Relaxed structures from a DFT study of these cases:
- H2 adsorbed on methylated amorphous SiO2 (a model of SiOCH), with 2.8 Si-CH3 and 1.4 OH per nm², carrying the product of O-H* + MoOF4 → O-MoOF3* + HF
- the reaction MoOF3* + H2 → MoHOF2* + HF on methylated amorphous SiO2 (a model of SiOCH), with 2.8 Si-CH3 and 1.4 OH per nm², carrying the product of O-H* + MoOF4 → O-MoOF3* + HF
- the reaction MoOF3* + H2 → MoHF3(OH)* on methylated amorphous SiO2 (a model of SiOCH), with 2.8 Si-CH3 and 1.4 OH per nm², carrying the product of O-H* + MoOF4 → O-MoOF3* + HF

They can include metastable forms and reference structures, such as a clean host or a free molecule. Learned potentials proposed many of the starting structures, and made any amorphous part.

A slab (C4F3H19MoO57Si29), relaxed in r2SCAN+rVV10 with the first 34 atoms held:
113
Lattice="12.0481 0 0 -0.1842 12.0409 0 0 0 27.5" pbc="T T F"
H 6.495 8.504 6
H 1.397 2.37 6.221
H 5.891 4.253 6.189
H 11.44 11.547 6.235
O 0.269 11.591 6.618
O 0.771 2.226 6.933
O 8.161 3.645 7.092
H 10.633 4.226 7.212
Si 6.606 3.958 7.436
Si 6.571 8.685 7.449
Si 0.771 0.764 7.654
O 7.192 10.182 7.743
H 2.94 4.14 7.884
Si 9.444 3.98 8.027
O 5.941 2.668 8.148
O 7.549 7.546 8.092
O 5.076 8.57 8.086
O 2.237 0.405 8.21
O 6.488 5.182 8.481
O 9.145 0.083 8.704
O 11.695 0.874 8.784
O 9.067 5.368 8.81
O 3.884 10.753 8.875
O 9.703 2.679 8.951
Si 7.654 6.183 8.968
Si 7.948 10.878 9
Si 3.326 0.06 9.347
Si 10.2 1.178 9.301
Si 4.285 9.267 9.312
O 8.806 9.659 9.647
O 2.968 8.441 9.835
O 6.863 11.426 10.101
O 5.329 9.28 10.562
O 2.308 11.819 10.685
Si 3.016 4.299 9.331
O 3.007 5.893 9.472
O 4.471 1.165 9.661
Si 5.365 2.515 9.668
O 4.386 3.748 9.989
O 1.806 3.591 10.148
O 7.307 6.461 10.517
Si 2.847 7.025 10.584
O 6.534 2.621 10.809
O 10.328 1.093 10.903
Si 9.204 9.478 11.212
O 1.406 6.795 11.295
O 11.728 3.274 11.535
O 10.685 10.019 11.479
O 4.136 7.033 11.583
Si 1.303 3.318 11.666
O 9.018 7.966 11.719
Si 7.096 11.468 11.715
Si 10.465 2.352 11.909
O 9.035 3.163 11.86
Si 4.968 8.402 11.919
Si 7.576 2.412 12.035
Si 7.673 7.089 11.954
Si 2.005 0.29 12.135
O 7.942 0.848 12.065
O 8.183 10.355 12.095
O 1.955 1.925 12.215
O 0.314 11.824 12.34
O 6.41 7.967 12.516
O 1.694 4.575 12.64
O 5.867 11.271 12.743
Si 1.159 6.122 12.76
Si 11.439 10.591 12.786
O 3.98 9.253 12.866
O 8 5.963 13.038
O 0.261 9.347 13.316
O 2.734 11.612 13.262
O 10.755 1.832 13.403
O 11.7 6.111 13.363
O 7.073 2.76 13.536
H 9.207 3.898 13.729
O 1.929 7.172 13.746
O 10.386 11.242 13.867
Si 3.352 10.276 13.962
Si 10.286 0.7 14.441
Si 1.132 8.472 14.374
Si 5.961 11.251 14.41
O 9.157 4.269 14.62
Si 8.498 5.768 14.58
H 7.05 9.118 14.717
H 8.274 10.377 14.719
O 8.77 1.017 14.847
O 6.222 0.733 14.926
Si 7.364 1.878 14.916
Si 11.304 6.459 14.947
O 2.273 9.488 14.884
O 4.53 10.717 14.948
O 9.713 6.795 14.958
C 7.269 10.133 15.052
H 6.228 5.462 15.442
O 0.065 7.825 15.4
H 11.424 4.135 15.74
C 7.099 6.049 15.734
H 6.816 7.104 15.705
O 11.222 0.864 15.775
H 0.867 5.034 16.088
C 11.824 5.095 16.065
H 7.239 10.145 16.145
C 7.235 2.773 16.506
F 0.1 10.723 16.514
H 6.32 3.361 16.564
H 8.09 3.413 16.706
H 7.357 5.806 16.765
H 11.487 5.284 17.086
H 7.184 2.01 17.287
Mo 11.808 0.223 17.411
O 1.155 1.064 17.715
F 10.45 1.2 18.213
F 11.401 11.117 18.846

A slab (C4F3H21MoO57Si29), relaxed in r2SCAN+rVV10 with the first 34 atoms held:
115
Lattice="12.0481 0 0 -0.1842 12.0409 0 0 0 27.5" pbc="T T F"
H 6.495 8.504 6
H 1.397 2.37 6.221
H 5.891 4.253 6.189
H 11.44 11.547 6.235
O 0.269 11.591 6.618
O 0.771 2.226 6.933
O 8.161 3.645 7.092
H 10.633 4.226 7.212
Si 6.606 3.958 7.436
Si 6.571 8.685 7.449
Si 0.771 0.764 7.654
O 7.192 10.182 7.743
H 2.94 4.14 7.884
Si 9.444 3.98 8.027
O 5.941 2.668 8.148
O 7.549 7.546 8.092
O 5.076 8.57 8.086
O 2.237 0.405 8.21
O 6.488 5.182 8.481
O 9.145 0.083 8.704
O 11.695 0.874 8.784
O 9.067 5.368 8.81
O 3.884 10.753 8.875
O 9.703 2.679 8.951
Si 7.654 6.183 8.968
Si 7.948 10.878 9
Si 3.326 0.06 9.347
Si 10.2 1.178 9.301
Si 4.285 9.267 9.312
O 8.806 9.659 9.647
O 2.968 8.441 9.835
O 6.863 11.426 10.101
O 5.329 9.28 10.562
O 2.308 11.819 10.685
Si 3.014 4.299 9.331
O 3.005 5.893 9.474
O 4.472 1.165 9.662
Si 5.365 2.516 9.669
O 4.384 3.748 9.989
O 1.803 3.594 10.15
O 7.307 6.464 10.516
Si 2.847 7.026 10.586
O 6.534 2.627 10.811
O 10.326 1.089 10.904
Si 9.205 9.479 11.21
O 1.408 6.797 11.3
O 11.728 3.266 11.541
O 10.689 10.019 11.468
O 4.136 7.034 11.584
Si 1.301 3.316 11.667
O 9.018 7.969 11.721
Si 7.095 11.467 11.715
Si 10.467 2.342 11.917
O 9.039 3.158 11.867
Si 4.968 8.404 11.92
Si 7.576 2.414 12.037
Si 7.673 7.092 11.954
Si 2.008 0.293 12.134
O 7.935 0.849 12.062
O 8.189 10.36 12.095
O 1.962 1.927 12.216
O 0.316 11.829 12.332
O 6.409 7.969 12.517
O 1.687 4.574 12.644
O 5.869 11.264 12.744
Si 1.156 6.121 12.762
Si 11.447 10.591 12.771
O 3.975 9.253 12.867
O 8 5.964 13.036
O 0.279 9.346 13.288
O 2.736 11.616 13.262
O 10.761 1.815 13.408
O 11.696 6.121 13.366
O 7.076 2.761 13.541
H 9.212 3.898 13.729
O 1.929 7.163 13.757
O 10.402 11.225 13.867
Si 3.352 10.279 13.963
Si 10.288 0.681 14.446
Si 1.137 8.475 14.359
Si 5.96 11.247 14.412
O 9.178 4.279 14.616
Si 8.5 5.77 14.577
H 7.043 9.113 14.739
H 8.27 10.37 14.714
O 8.763 0.992 14.824
O 6.215 0.732 14.924
Si 7.367 1.865 14.913
Si 11.297 6.48 14.946
O 2.268 9.492 14.882
O 4.53 10.713 14.95
O 9.706 6.809 14.961
C 7.268 10.132 15.058
O 0.051 7.859 15.388
H 6.247 5.404 15.454
C 7.096 6.032 15.728
H 6.773 7.074 15.669
O 11.189 0.853 15.797
H 11.423 4.17 15.775
H 0.875 5.068 16.084
C 11.832 5.133 16.077
H 7.246 10.162 16.15
C 7.257 2.753 16.508
H 6.314 3.292 16.599
H 10.546 9.97 16.57
H 8.083 3.436 16.679
H 7.362 5.827 16.765
F 0.738 11.318 16.831
H 9.915 10.247 16.859
H 11.513 5.341 17.101
H 7.275 1.987 17.288
Mo 11.644 0.366 17.531
F 9.853 0.608 17.979
O 0.38 1.708 18.105
F 11.472 11.242 18.97

A slab (C4F3H21MoO57Si29), relaxed in r2SCAN+rVV10 with the first 34 atoms held:
115
Lattice="12.0481 0 0 -0.1842 12.0409 0 0 0 27.5" pbc="T T F"
H 6.495 8.504 6
H 1.397 2.37 6.221
H 5.891 4.253 6.189
H 11.44 11.547 6.235
O 0.269 11.591 6.618
O 0.771 2.226 6.933
O 8.161 3.645 7.092
H 10.633 4.226 7.212
Si 6.606 3.958 7.436
Si 6.571 8.685 7.449
Si 0.771 0.764 7.654
O 7.192 10.182 7.743
H 2.94 4.14 7.884
Si 9.444 3.98 8.027
O 5.941 2.668 8.148
O 7.549 7.546 8.092
O 5.076 8.57 8.086
O 2.237 0.405 8.21
O 6.488 5.182 8.481
O 9.145 0.083 8.704
O 11.695 0.874 8.784
O 9.067 5.368 8.81
O 3.884 10.753 8.875
O 9.703 2.679 8.951
Si 7.654 6.183 8.968
Si 7.948 10.878 9
Si 3.326 0.06 9.347
Si 10.2 1.178 9.301
Si 4.285 9.267 9.312
O 8.806 9.659 9.647
O 2.968 8.441 9.835
O 6.863 11.426 10.101
O 5.329 9.28 10.562
O 2.308 11.819 10.685
Si 3.016 4.299 9.33
O 3.008 5.893 9.471
O 4.471 1.165 9.661
Si 5.365 2.514 9.668
O 4.387 3.749 9.989
O 1.807 3.59 10.148
O 7.307 6.46 10.517
Si 2.846 7.025 10.583
O 6.534 2.619 10.809
O 10.329 1.094 10.903
Si 9.203 9.478 11.212
O 1.404 6.793 11.292
O 11.728 3.277 11.534
O 10.684 10.021 11.482
O 4.135 7.032 11.582
Si 1.303 3.318 11.665
O 9.018 7.966 11.718
Si 7.096 11.469 11.714
Si 10.464 2.355 11.907
O 9.033 3.165 11.856
Si 4.969 8.401 11.918
Si 7.576 2.412 12.034
Si 7.674 7.089 11.954
Si 2.005 0.289 12.135
O 7.944 0.848 12.065
O 8.181 10.354 12.095
O 1.954 1.924 12.215
O 0.315 11.823 12.345
O 6.41 7.965 12.516
O 1.695 4.576 12.638
O 5.866 11.273 12.742
Si 1.159 6.122 12.757
Si 11.435 10.593 12.79
O 3.981 9.253 12.866
O 8.003 5.964 13.039
O 0.253 9.348 13.323
O 2.735 11.613 13.262
O 10.752 1.838 13.402
O 11.701 6.107 13.363
O 7.072 2.76 13.535
H 9.203 3.897 13.736
O 1.929 7.174 13.742
O 10.38 11.248 13.866
Si 3.354 10.276 13.961
Si 10.287 0.706 14.443
Si 1.131 8.472 14.375
Si 5.962 11.251 14.409
O 9.147 4.266 14.626
Si 8.498 5.77 14.583
H 7.061 9.121 14.701
H 8.277 10.387 14.73
O 6.227 0.732 14.927
O 8.774 1.029 14.857
Si 7.364 1.882 14.916
Si 11.308 6.454 14.948
O 2.273 9.489 14.883
O 4.532 10.717 14.948
O 9.717 6.791 14.962
C 7.27 10.134 15.05
H 6.22 5.488 15.436
O 0.071 7.817 15.403
C 7.098 6.062 15.734
H 6.83 7.12 15.708
O 11.238 0.871 15.765
H 11.398 4.134 15.76
H 0.871 5 16.054
C 11.829 5.087 16.063
H 7.232 10.134 16.142
F 0.059 10.686 16.421
C 7.22 2.783 16.503
H 6.319 3.394 16.538
H 8.084 3.403 16.721
H 7.349 5.812 16.765
H 11.527 5.293 17.092
Mo -0.004 0.258 17.314
O 1.488 0.98 17.335
H 7.13 2.024 17.285
F 10.937 1.387 18.281
F 11.793 11.223 18.818
H 9.092 8.444 23.563
H 9.761 8.295 23.846

A slab (C4F3H19MoO57Si29), relaxed in r2SCAN+rVV10 with the first 34 atoms held:
113
Lattice="12.0481 0 0 -0.1842 12.0409 0 0 0 27.5" pbc="T T F"
H 6.495 8.504 6
H 1.397 2.37 6.221
H 5.891 4.253 6.189
H 11.44 11.547 6.235
O 0.269 11.591 6.618
O 0.771 2.226 6.933
O 8.161 3.645 7.092
H 10.633 4.226 7.212
Si 6.606 3.958 7.436
Si 6.571 8.685 7.449
Si 0.771 0.764 7.654
O 7.192 10.182 7.743
H 2.94 4.14 7.884
Si 9.444 3.98 8.027
O 5.941 2.668 8.148
O 7.549 7.546 8.092
O 5.076 8.57 8.086
O 2.237 0.405 8.21
O 6.488 5.182 8.481
O 9.145 0.083 8.704
O 11.695 0.874 8.784
O 9.067 5.368 8.81
O 3.884 10.753 8.875
O 9.703 2.679 8.951
Si 7.654 6.183 8.968
Si 7.948 10.878 9
Si 3.326 0.06 9.347
Si 10.2 1.178 9.301
Si 4.285 9.267 9.312
O 8.806 9.659 9.647
O 2.968 8.441 9.835
O 6.863 11.426 10.101
O 5.329 9.28 10.562
O 2.308 11.819 10.685
Si 3.017 4.299 9.33
O 3.009 5.893 9.468
O 4.471 1.165 9.661
Si 5.365 2.514 9.668
O 4.388 3.748 9.989
O 1.808 3.591 10.149
O 7.311 6.459 10.518
Si 2.849 7.024 10.582
O 6.535 2.617 10.808
O 10.332 1.095 10.904
Si 9.205 9.48 11.212
O 1.407 6.791 11.29
O 11.731 3.277 11.538
O 10.684 10.029 11.481
O 4.139 7.03 11.579
Si 1.306 3.318 11.667
O 9.023 7.967 11.717
Si 7.096 11.468 11.715
Si 10.466 2.356 11.909
O 9.034 3.164 11.857
Si 4.972 8.399 11.918
Si 7.578 2.41 12.033
Si 7.68 7.089 11.953
Si 2.011 0.289 12.137
O 7.946 0.846 12.067
O 8.18 10.352 12.095
O 1.957 1.924 12.216
O 0.323 11.821 12.363
O 6.414 7.963 12.514
O 1.7 4.576 12.64
O 5.867 11.272 12.743
Si 1.164 6.123 12.757
Si 11.431 10.595 12.795
O 3.986 9.245 12.872
O 8.011 5.966 13.04
O 2.754 11.609 13.249
O 0.24 9.344 13.33
O 10.752 1.839 13.404
O 11.706 6.107 13.364
O 7.071 2.758 13.533
H 9.201 3.893 13.744
O 1.932 7.18 13.738
O 10.373 11.252 13.866
Si 3.36 10.276 13.961
Si 10.287 0.709 14.449
Si 1.13 8.472 14.376
Si 5.967 11.247 14.41
O 9.14 4.264 14.634
Si 8.501 5.772 14.585
H 7.075 9.121 14.68
H 8.285 10.392 14.737
O 6.231 0.728 14.928
O 8.778 1.04 14.868
Si 7.362 1.883 14.916
O 2.267 9.499 14.88
Si 11.315 6.447 14.951
O 9.725 6.786 14.966
C 7.277 10.129 15.045
O 4.537 10.711 14.95
H 6.217 5.513 15.43
O 0.081 7.808 15.409
H 11.418 4.12 15.74
C 7.101 6.075 15.732
H 6.845 7.137 15.71
O 11.241 0.871 15.771
O 1.991 0.646 15.998
H 0.88 4.995 16.058
C 11.837 5.074 16.056
H 7.232 10.114 16.136
F -0.007 10.646 16.378
C 7.2 2.792 16.498
H 6.302 3.41 16.514
H 8.064 3.41 16.724
H 7.345 5.818 16.763
Mo 0.601 0.354 16.854
H 11.525 5.262 17.086
H 7.091 2.039 17.282
F 0.346 1.894 17.851
F 0.905 11.625 18.466

A slab (C4F2H20MoO57Si29), relaxed in r2SCAN+rVV10 with the first 34 atoms held:
113
Lattice="12.0481 0 0 -0.1842 12.0409 0 0 0 27.5" pbc="T T F"
H 6.495 8.504 6
H 1.397 2.37 6.221
H 5.891 4.253 6.189
H 11.44 11.547 6.235
O 0.269 11.591 6.618
O 0.771 2.226 6.933
O 8.161 3.645 7.092
H 10.633 4.226 7.212
Si 6.606 3.958 7.436
Si 6.571 8.685 7.449
Si 0.771 0.764 7.654
O 7.192 10.182 7.743
H 2.94 4.14 7.884
Si 9.444 3.98 8.027
O 5.941 2.668 8.148
O 7.549 7.546 8.092
O 5.076 8.57 8.086
O 2.237 0.405 8.21
O 6.488 5.182 8.481
O 9.145 0.083 8.704
O 11.695 0.874 8.784
O 9.067 5.368 8.81
O 3.884 10.753 8.875
O 9.703 2.679 8.951
Si 7.654 6.183 8.968
Si 7.948 10.878 9
Si 3.326 0.06 9.347
Si 10.2 1.178 9.301
Si 4.285 9.267 9.312
O 8.806 9.659 9.647
O 2.968 8.441 9.835
O 6.863 11.426 10.101
O 5.329 9.28 10.562
O 2.308 11.819 10.685
Si 3.013 4.299 9.331
O 3.002 5.893 9.473
O 4.472 1.165 9.663
Si 5.365 2.517 9.668
O 4.384 3.748 9.988
O 1.804 3.59 10.15
O 7.307 6.464 10.516
Si 2.847 7.025 10.585
O 6.539 2.634 10.801
O 10.328 1.091 10.905
Si 9.206 9.479 11.211
O 1.408 6.796 11.299
O 11.73 3.268 11.544
O 10.69 10.015 11.473
O 4.138 7.032 11.581
Si 1.305 3.315 11.668
O 9.018 7.969 11.721
Si 7.095 11.468 11.714
Si 10.471 2.342 11.922
O 9.042 3.157 11.878
Si 4.969 8.402 11.918
Si 7.573 2.418 12.032
Si 7.673 7.092 11.954
Si 2.008 0.289 12.136
O 7.932 0.853 12.054
O 8.191 10.363 12.094
O 1.961 1.923 12.217
O 0.317 11.822 12.339
O 6.411 7.97 12.517
O 1.694 4.573 12.642
O 5.871 11.263 12.746
Si 1.159 6.119 12.761
Si 11.445 10.587 12.779
O 3.977 9.251 12.863
O 7.999 5.963 13.035
O 0.27 9.343 13.306
O 2.737 11.611 13.263
O 10.776 1.815 13.414
O 11.699 6.113 13.363
O 7.055 2.769 13.528
H 9.206 3.898 13.717
O 1.929 7.163 13.754
O 10.394 11.227 13.87
Si 3.355 10.273 13.961
Si 10.271 0.686 14.44
Si 1.136 8.469 14.371
Si 5.959 11.254 14.414
O 9.166 4.269 14.609
Si 8.499 5.764 14.576
H 8.27 10.365 14.688
O 8.74 1.003 14.784
H 7.03 9.126 14.798
O 6.195 0.743 14.917
Si 7.348 1.875 14.899
Si 11.3 6.466 14.945
O 2.277 9.483 14.881
O 4.533 10.707 14.95
O 9.709 6.797 14.958
C 7.275 10.154 15.071
H 6.235 5.431 15.442
O 0.058 7.836 15.395
C 7.098 6.032 15.731
H 6.8 7.082 15.698
O 11.123 0.825 15.836
H 11.423 4.148 15.758
H 0.868 5.049 16.088
C 11.825 5.11 16.07
H 7.289 10.226 16.162
C 7.257 2.754 16.501
H 6.334 3.327 16.595
F 0.352 10.747 16.622
H 8.106 3.407 16.681
H 7.36 5.797 16.763
H 11.494 5.311 17.091
H 7.244 1.979 17.271
Mo 11.105 11.828 17.384
F 9.507 0.082 17.824
H 10.581 10.277 17.846
O 0.045 0.481 18.663

A slab (C4F2H20MoO57Si29), relaxed in r2SCAN+rVV10 with the first 34 atoms held:
113
Lattice="12.0481 0 0 -0.1842 12.0409 0 0 0 27.5" pbc="T T F"
H 6.495 8.504 6
H 1.397 2.37 6.221
H 5.891 4.253 6.189
H 11.44 11.547 6.236
O 0.269 11.59 6.618
O 0.771 2.226 6.933
O 8.161 3.645 7.092
H 10.634 4.226 7.212
Si 6.606 3.958 7.436
Si 6.571 8.685 7.449
Si 0.771 0.764 7.654
O 7.192 10.182 7.744
H 2.94 4.14 7.884
Si 9.444 3.98 8.027
O 5.941 2.668 8.148
O 7.549 7.546 8.092
O 5.076 8.57 8.086
O 2.237 0.405 8.21
O 6.488 5.182 8.481
O 9.145 0.083 8.704
O 11.695 0.874 8.784
O 9.067 5.368 8.81
O 3.884 10.753 8.875
O 9.703 2.679 8.951
Si 7.654 6.183 8.968
Si 7.948 10.878 9.001
Si 3.326 0.06 9.347
Si 10.2 1.178 9.301
Si 4.285 9.267 9.312
O 8.806 9.659 9.647
O 2.968 8.441 9.835
O 6.863 11.426 10.101
O 5.329 9.28 10.562
O 2.308 11.819 10.685
Si 3.018 4.299 9.331
O 3.016 5.893 9.468
O 4.473 1.163 9.661
Si 5.366 2.513 9.668
O 4.386 3.744 9.991
O 1.804 3.598 10.15
O 7.309 6.462 10.518
Si 2.851 7.024 10.581
O 6.538 2.614 10.806
O 10.328 1.091 10.904
Si 9.205 9.476 11.21
O 1.408 6.79 11.287
O 11.731 3.267 11.545
O 10.686 10.024 11.467
O 4.138 7.032 11.582
Si 1.305 3.319 11.668
O 9.021 7.965 11.719
Si 7.095 11.464 11.715
Si 10.466 2.346 11.916
O 9.037 3.159 11.86
Si 4.969 8.402 11.92
Si 7.579 2.408 12.034
Si 7.675 7.089 11.956
Si 2.007 0.294 12.134
O 7.941 0.843 12.076
O 8.184 10.352 12.094
O 1.965 1.929 12.213
O 0.313 11.836 12.336
O 6.411 7.968 12.516
O 1.691 4.578 12.643
O 5.866 11.259 12.74
Si 1.158 6.125 12.753
Si 11.436 10.601 12.773
O 3.974 9.25 12.867
O 7.998 5.963 13.042
O 0.265 9.358 13.296
O 2.737 11.616 13.259
O 10.746 1.829 13.414
O 11.698 6.126 13.354
O 7.073 2.762 13.532
O 1.93 7.177 13.738
H 9.204 3.899 13.752
O 10.377 11.244 13.852
Si 3.353 10.279 13.96
Si 1.132 8.479 14.354
Si 5.965 11.24 14.408
Si 10.285 0.692 14.453
O 9.139 4.271 14.641
Si 8.494 5.776 14.588
H 7.046 9.113 14.742
H 8.279 10.363 14.706
O 6.222 0.728 14.912
O 8.774 1.039 14.9
Si 7.348 1.885 14.915
Si 11.303 6.474 14.939
O 2.26 9.503 14.88
O 4.532 10.711 14.947
O 9.714 6.802 14.954
C 7.276 10.133 15.055
H 6.21 5.53 15.442
O 0.061 7.848 15.385
H 11.439 4.155 15.73
C 7.103 6.08 15.744
H 6.86 7.144 15.741
O 11.196 0.813 15.815
H 0.888 5.056 16.049
C 11.845 5.114 16.047
H 7.272 10.168 16.147
C 7.155 2.802 16.487
H 6.257 3.418 16.471
H 8.013 3.421 16.731
H 7.354 5.804 16.768
H 11.524 5.296 17.075
H 7.024 2.058 17.276
F 9.699 11.136 17.388
Mo 10.579 0.806 17.587
F 10.323 2.642 17.633
H 9.06 0.925 18.347
O 11.731 0.583 18.762

A slab (C4F3H21MoO57Si29), relaxed in r2SCAN+rVV10 with the first 34 atoms held:
115
Lattice="12.0481 0 0 -0.1842 12.0409 0 0 0 27.5" pbc="T T F"
H 6.495 8.504 6
H 1.397 2.37 6.221
H 5.891 4.253 6.189
H 11.44 11.547 6.235
O 0.269 11.591 6.618
O 0.771 2.226 6.933
O 8.161 3.645 7.092
H 10.633 4.226 7.212
Si 6.606 3.958 7.436
Si 6.571 8.685 7.449
Si 0.771 0.764 7.654
O 7.192 10.182 7.743
H 2.94 4.14 7.884
Si 9.444 3.98 8.027
O 5.941 2.668 8.148
O 7.549 7.546 8.092
O 5.076 8.57 8.086
O 2.237 0.405 8.21
O 6.488 5.182 8.481
O 9.145 0.083 8.704
O 11.695 0.874 8.784
O 9.067 5.368 8.81
O 3.884 10.753 8.875
O 9.703 2.679 8.951
Si 7.654 6.183 8.968
Si 7.948 10.878 9
Si 3.326 0.06 9.347
Si 10.2 1.178 9.301
Si 4.285 9.267 9.312
O 8.806 9.659 9.647
O 2.968 8.441 9.835
O 6.863 11.426 10.101
O 5.329 9.28 10.562
O 2.308 11.819 10.685
Si 3.017 4.299 9.331
O 3.009 5.893 9.469
O 4.471 1.165 9.661
Si 5.365 2.514 9.668
O 4.388 3.749 9.989
O 1.809 3.591 10.149
O 7.31 6.459 10.518
Si 2.848 7.024 10.582
O 6.535 2.617 10.809
O 10.331 1.095 10.904
Si 9.205 9.48 11.212
O 1.407 6.792 11.29
O 11.73 3.277 11.536
O 10.684 10.028 11.482
O 4.138 7.03 11.579
Si 1.305 3.318 11.667
O 9.023 7.967 11.717
Si 7.096 11.467 11.715
Si 10.466 2.356 11.908
O 9.034 3.164 11.857
Si 4.971 8.399 11.918
Si 7.577 2.41 12.034
Si 7.679 7.089 11.953
Si 2.01 0.289 12.137
O 7.945 0.846 12.068
O 8.18 10.352 12.095
O 1.957 1.924 12.216
O 0.322 11.822 12.362
O 6.413 7.963 12.514
O 1.699 4.576 12.64
O 5.867 11.271 12.743
Si 1.163 6.123 12.758
Si 11.431 10.595 12.795
O 3.985 9.245 12.871
O 8.01 5.964 13.039
O 2.752 11.609 13.25
O 0.241 9.345 13.33
O 10.753 1.839 13.403
O 11.705 6.107 13.364
O 7.072 2.758 13.535
H 9.205 3.892 13.741
O 1.931 7.18 13.739
O 10.374 11.253 13.866
Si 3.359 10.276 13.96
Si 10.289 0.71 14.449
Si 1.129 8.473 14.376
Si 5.967 11.245 14.41
O 9.148 4.264 14.63
Si 8.503 5.769 14.583
H 7.078 9.118 14.677
H 8.284 10.392 14.744
O 6.233 0.726 14.928
O 8.781 1.043 14.869
Si 7.363 1.882 14.917
O 2.268 9.498 14.88
Si 11.313 6.449 14.951
O 9.723 6.787 14.966
C 7.275 10.126 15.046
O 4.537 10.711 14.95
H 6.233 5.463 15.446
O 0.079 7.81 15.408
H 11.418 4.122 15.742
C 7.098 6.062 15.729
H 6.807 7.113 15.676
O 11.247 0.873 15.767
O 1.998 0.657 16.002
H 0.879 5 16.059
C 11.837 5.076 16.058
H 7.223 10.107 16.137
F 0.006 10.65 16.37
C 7.197 2.785 16.501
H 6.262 3.344 16.543
H 8.026 3.454 16.706
H 7.353 5.843 16.766
Mo 0.606 0.358 16.853
H 11.524 5.265 17.087
H 7.156 2.027 17.287
F 0.344 1.894 17.853
F 0.906 11.624 18.464
H 8.675 0.57 22.43
H 8.886 1.278 22.501

A slab (C4F3H21MoO57Si29), relaxed in r2SCAN+rVV10 with the first 34 atoms held:
115
Lattice="12.0481 0 0 -0.1842 12.0409 0 0 0 27.5" pbc="T T F"
H 6.495 8.504 6
H 1.397 2.37 6.221
H 5.891 4.253 6.189
H 11.44 11.547 6.235
O 0.269 11.591 6.618
O 0.771 2.226 6.933
O 8.161 3.645 7.092
H 10.633 4.226 7.212
Si 6.606 3.958 7.436
Si 6.571 8.685 7.449
Si 0.771 0.764 7.654
O 7.192 10.182 7.743
H 2.94 4.14 7.884
Si 9.444 3.98 8.027
O 5.941 2.668 8.148
O 7.549 7.546 8.092
O 5.076 8.57 8.086
O 2.237 0.405 8.21
O 6.488 5.182 8.481
O 9.145 0.083 8.704
O 11.695 0.874 8.784
O 9.067 5.368 8.81
O 3.884 10.753 8.875
O 9.703 2.679 8.951
Si 7.654 6.183 8.968
Si 7.948 10.878 9
Si 3.326 0.06 9.347
Si 10.2 1.178 9.301
Si 4.285 9.267 9.312
O 8.806 9.659 9.647
O 2.968 8.441 9.835
O 6.863 11.426 10.101
O 5.329 9.28 10.562
O 2.308 11.819 10.685
Si 3.017 4.299 9.331
O 3.008 5.893 9.468
O 4.471 1.165 9.661
Si 5.365 2.514 9.668
O 4.387 3.749 9.989
O 1.808 3.591 10.151
O 7.312 6.459 10.518
Si 2.849 7.024 10.581
O 6.534 2.617 10.809
O 10.331 1.094 10.904
Si 9.206 9.481 11.212
O 1.409 6.792 11.293
O 11.731 3.275 11.539
O 10.684 10.03 11.484
O 4.14 7.03 11.578
Si 1.305 3.318 11.668
O 9.025 7.967 11.716
Si 7.096 11.468 11.715
Si 10.465 2.355 11.909
O 9.034 3.164 11.856
Si 4.974 8.397 11.917
Si 7.577 2.411 12.034
Si 7.682 7.088 11.953
Si 2.012 0.289 12.137
O 7.944 0.846 12.068
O 8.181 10.353 12.095
O 1.958 1.924 12.217
O 0.323 11.823 12.366
O 6.416 7.962 12.513
O 1.698 4.576 12.642
O 5.867 11.272 12.742
Si 1.164 6.123 12.759
Si 11.432 10.596 12.797
O 3.99 9.241 12.874
O 8.014 5.965 13.04
O 2.756 11.605 13.245
O 0.241 9.345 13.332
O 10.748 1.838 13.405
O 11.706 6.109 13.366
O 7.072 2.759 13.535
H 9.204 3.893 13.745
O 1.932 7.18 13.741
O 10.374 11.253 13.871
Si 3.361 10.273 13.959
Si 1.13 8.473 14.378
Si 5.966 11.246 14.409
Si 10.285 0.71 14.453
O 9.146 4.265 14.635
Si 8.503 5.771 14.585
H 7.07 9.118 14.687
H 8.282 10.388 14.74
O 6.229 0.728 14.927
O 8.776 1.039 14.872
Si 7.36 1.883 14.918
O 2.272 9.496 14.879
Si 11.314 6.45 14.952
O 9.724 6.788 14.969
C 7.273 10.128 15.047
O 4.535 10.715 14.951
H 6.224 5.488 15.436
O 0.08 7.811 15.411
H 11.421 4.122 15.736
C 7.099 6.069 15.731
H 6.825 7.125 15.696
O 11.24 0.878 15.772
O 1.989 0.738 15.899
H 0.879 5.001 16.062
C 11.837 5.076 16.057
H 7.225 10.118 16.139
F 0.058 10.678 16.346
C 7.194 2.788 16.501
H 6.28 3.381 16.529
H 8.044 3.427 16.72
Mo 0.647 0.393 16.81
H 7.349 5.828 16.764
H 11.52 5.259 17.086
H 7.112 2.03 17.284
H 4.441 0.233 17.36
F 0.367 1.905 17.841
H 4.433 0.237 18.103
F 1.06 11.665 18.384
